Relaxed structures: Fm-3m HoS(100) on I41/amd WB(112)

5 cells of HoS(100) on 2 of WB(112), with [031] along [11-1]; the film is strained by +2.4% and +0.9% in the plane and −0.2% along its normal. The learned potential PET-MAD placed the film on the substrate, for up to three pairs of terminations. DFT then relaxed up to 6 Å on each side of the interface, with the rest of the substrate held and the rest of the film rigid, and the same atoms of each slab alone.

The interface (48 B, 25 Ho, 25 S and 48 W atoms), relaxed in r2SCAN+rVV10:
146
Lattice="0 8.7029 0 -8.8342 0 0 0 0 38.4" pbc="T T F"
B -5.548 1.591 6.561
B -1.131 1.591 6.561
B -8.806 5.942 6.561
B -4.389 5.942 6.561
B -6.564 0.191 6.778
B -2.147 0.191 6.778
B -7.786 4.543 6.782
B -3.369 4.543 6.782
W -7.738 2.173 6.883
W -3.321 2.173 6.883
W -6.612 6.526 6.882
W -2.194 6.526 6.882
W -5.549 3.921 7.182
W -1.132 3.921 7.182
W -8.802 8.273 7.181
W -4.384 8.273 7.181
B -7.745 0.96 8.706
B -3.327 0.96 8.706
B -6.613 5.311 8.704
B -2.196 5.311 8.704
W -5.543 1.65 8.896
W -1.126 1.65 8.896
W -8.812 6.001 8.896
W -4.395 6.001 8.896
W -7.739 3.353 9.262
W -3.322 3.353 9.262
W -6.617 7.703 9.262
W -2.2 7.703 9.262
B -5.527 4.036 9.429
B -1.11 4.036 9.429
B -8.832 8.387 9.43
B -4.415 8.387 9.43
B -5.527 0.416 10.807
B -1.11 0.416 10.807
B -8.83 4.769 10.808
B -4.413 4.769 10.808
W -7.739 1.101 10.974
W -3.322 1.101 10.974
W -6.617 5.453 10.973
W -2.2 5.453 10.973
W -5.521 2.824 11.421
W -1.104 2.824 11.421
W -4.417 7.175 11.421
W 0 7.175 11.421
B -7.73 3.49 11.596
B -3.313 3.49 11.596
B -6.626 7.841 11.596
B -2.209 7.841 11.596
B -6.626 4.224 12.931
B -2.209 4.224 12.931
B -7.73 8.576 12.931
B -3.313 8.576 12.931
W -5.524 0.552 13.118
W -1.104 0.559 13.111
W -4.415 4.908 13.111
W -0.003 4.905 13.115
W -7.736 2.281 13.59
W -3.327 2.273 13.573
W -6.615 6.627 13.581
W -2.199 6.626 13.57
B -5.524 2.969 13.742
B -1.104 2.953 13.741
B -8.828 7.315 13.741
B -4.417 7.298 13.745
B -8.824 3.687 15.125
B -4.41 3.688 15.113
B -5.531 8.027 15.096
B -1.108 8.043 15.113
W -3.322 0.004 15.272
W -2.207 4.348 15.263
W -6.608 4.355 15.301
W -7.738 8.701 15.296
W -5.571 1.728 15.668
W -1.115 1.722 15.68
W -8.795 6.064 15.664
W -4.402 6.064 15.695
B -3.318 2.391 15.841
B -2.211 6.753 15.835
B -7.737 2.401 15.898
B -6.626 6.721 15.892
W -5.505 8.148 17.299
B -6.6 3.115 17.436
W -8.828 3.801 17.365
W -4.391 3.773 17.363
W -1.132 8.135 17.353
B -7.744 7.476 17.514
B -3.334 7.507 17.578
W -3.318 1.173 17.682
B -2.184 3.172 17.738
W -2.201 5.513 17.662
W -7.753 1.125 17.768
W -6.617 5.514 17.823
B -0.011 6.106 17.895
B -5.558 1.733 17.979
B -1.135 1.769 17.955
B -4.353 6.126 18.008
Ho -6.829 3.014 20.055
Ho -5.143 8.227 20.16
Ho -3.458 4.741 20.332
Ho -8.832 6.434 20.286
Ho -1.566 1.166 20.383
S -7.766 0.378 20.574
S -6.161 5.623 20.568
S -4.236 2.095 20.764
S -0.733 3.801 20.758
S -2.565 7.337 20.774
Ho -7.819 0.382 23.326
S -1.618 1.233 23.318
S -6.928 2.981 23.277
S -3.415 4.711 23.3
Ho -6.067 5.585 23.327
S -8.704 6.474 23.29
S -5.183 8.19 23.291
Ho -4.26 2.085 23.382
Ho -0.76 3.864 23.376
Ho -2.522 7.324 23.378
S -7.822 0.364 26.083
Ho -1.638 1.234 26.083
S -4.288 2.104 26.083
Ho -6.939 2.974 26.083
S -0.755 3.845 26.083
Ho -3.405 4.715 26.083
S -6.055 5.585 26.083
Ho -8.706 6.456 26.083
S -2.522 7.326 26.083
Ho -5.172 8.196 26.083
S -1.639 1.235 28.797
S -6.939 2.976 28.797
S -3.406 4.716 28.797
S -8.706 6.457 28.797
S -5.173 8.197 28.797
Ho -7.822 0.363 28.86
Ho -4.288 2.104 28.86
Ho -0.754 3.844 28.86
Ho -6.055 5.585 28.86
Ho -2.521 7.325 28.86
Ho -1.637 1.234 31.421
Ho -6.938 2.975 31.421
Ho -3.404 4.716 31.421
Ho -8.704 6.456 31.421
Ho -5.171 8.197 31.421
S -7.822 0.365 31.715
S -4.288 2.106 31.715
S -0.755 3.847 31.715
S -6.055 5.587 31.715
S -2.522 7.328 31.715

The strained slab of Fm-3m HoS(100) alone (25 Ho and 25 S atoms), relaxed in r2SCAN+rVV10:
50
Lattice="0 8.7029 0 -8.8342 0 0 0 0 25.6" pbc="T T F"
S -7.86 0.365 7.201
S -4.327 2.106 7.201
S -0.793 3.846 7.201
S -6.094 5.587 7.201
S -2.56 7.328 7.201
Ho -1.676 1.236 7.54
Ho -6.977 2.976 7.54
Ho -3.443 4.717 7.54
Ho -8.744 6.457 7.54
Ho -5.21 8.198 7.54
Ho -7.86 0.365 10.021
Ho -4.326 2.106 10.021
Ho -0.793 3.846 10.021
Ho -6.093 5.587 10.021
Ho -2.559 7.327 10.021
S -1.676 1.235 10.133
S -6.977 2.976 10.133
S -3.443 4.716 10.133
S -8.743 6.457 10.133
S -5.21 8.198 10.133
S -7.86 0.365 12.8
Ho -1.676 1.236 12.8
S -4.326 2.106 12.8
Ho -6.976 2.976 12.8
S -0.792 3.846 12.8
Ho -3.442 4.717 12.8
S -6.093 5.587 12.8
Ho -8.743 6.457 12.8
S -2.559 7.328 12.8
Ho -5.209 8.198 12.8
S -1.677 1.237 15.514
S -6.977 2.977 15.514
S -3.443 4.718 15.514
S -8.744 6.458 15.514
S -5.21 8.199 15.514
Ho -7.859 0.365 15.578
Ho -4.325 2.105 15.578
Ho -0.792 3.846 15.578
Ho -6.092 5.587 15.578
Ho -2.559 7.327 15.578
Ho -1.674 1.236 18.139
Ho -6.975 2.977 18.139
Ho -3.441 4.717 18.139
Ho -8.742 6.458 18.139
Ho -5.208 8.198 18.139
S -7.86 0.367 18.432
S -4.326 2.108 18.432
S -0.792 3.848 18.432
S -6.093 5.589 18.432
S -2.559 7.329 18.432
